Relaxed structures: P63/mmc La(0001) on P42/nmc HfO2(101)

2 cells of La(0001) on 1 of HfO2(101), with [11-20] along [010]; the film is strained by −3.5% and −5.0% in the plane and +6.8% along its normal. The learned potential PET-MAD placed the film on the substrate, for up to three pairs of terminations. DFT then relaxed up to 6 Å on each side of the interface, with the rest of the substrate held and the rest of the film rigid, and the same atoms of each slab alone.

The interface (Hf14La8O28), relaxed in r2SCAN+rVV10:
50
Lattice="3.5642 0 0 0 6.265 0 0 0 44.8" pbc="T T F"
O 1.766 5.683 7.263
O 0 2.238 7.466
Hf 1.776 1.302 8.097
Hf 0.012 4.524 8.194
O 1.786 3.644 8.778
O 3.558 0.114 9.023
O 1.778 1.509 10.165
O 0.002 4.261 10.428
Hf 1.781 3.38 11.023
Hf 0.001 0.277 11.067
O 1.782 5.679 11.65
O 0 2.149 11.918
O 1.782 3.565 13.107
O 0 0.022 13.392
Hf 0 2.3 13.982
Hf 1.782 5.433 13.982
O 1.782 1.446 14.573
O 0 4.168 14.857
O 1.782 5.593 16.039
O 0 2.05 16.323
Hf 1.782 1.196 16.914
Hf 0 4.328 16.914
O 1.782 3.474 17.504
O 0 6.196 17.788
O 1.782 1.356 18.97
O 0 4.077 19.254
Hf 0 0.091 19.845
Hf 1.782 3.223 19.845
O 1.782 5.502 20.436
O 0 1.959 20.72
O 1.784 3.377 21.896
O 3.563 6.112 22.207
Hf 3.561 2.114 22.779
Hf 1.781 5.23 22.787
O 1.779 1.292 23.431
O 0.003 3.969 23.647
O 1.786 5.381 24.84
O 3.559 1.941 25.301
Hf 3.56 4.187 25.743
Hf 1.773 0.949 25.766
O 1.78 3.437 26.583
O 0.008 6.019 26.71
La 3.561 2.074 28.425
La 1.776 5.218 28.649
La 1.825 3.057 31.637
La 3.527 0.092 31.671
La 1.777 0.992 34.768
La 3.559 4.125 34.768
La 3.546 2.045 37.739
La 1.763 5.177 37.739

The strained slab of P63/mmc La(0001) alone (La8), relaxed in r2SCAN+rVV10:
8
Lattice="3.5642 0 0 0 6.265 0 0 0 22.4" pbc="T T F"
La 3.091 2.761 6.769
La 1.279 5.84 6.754
La 2.938 0.689 9.619
La 1.22 3.801 9.697
La 1.282 1.807 12.708
La 3.064 4.94 12.708
La 3.051 2.86 15.679
La 1.269 5.992 15.679
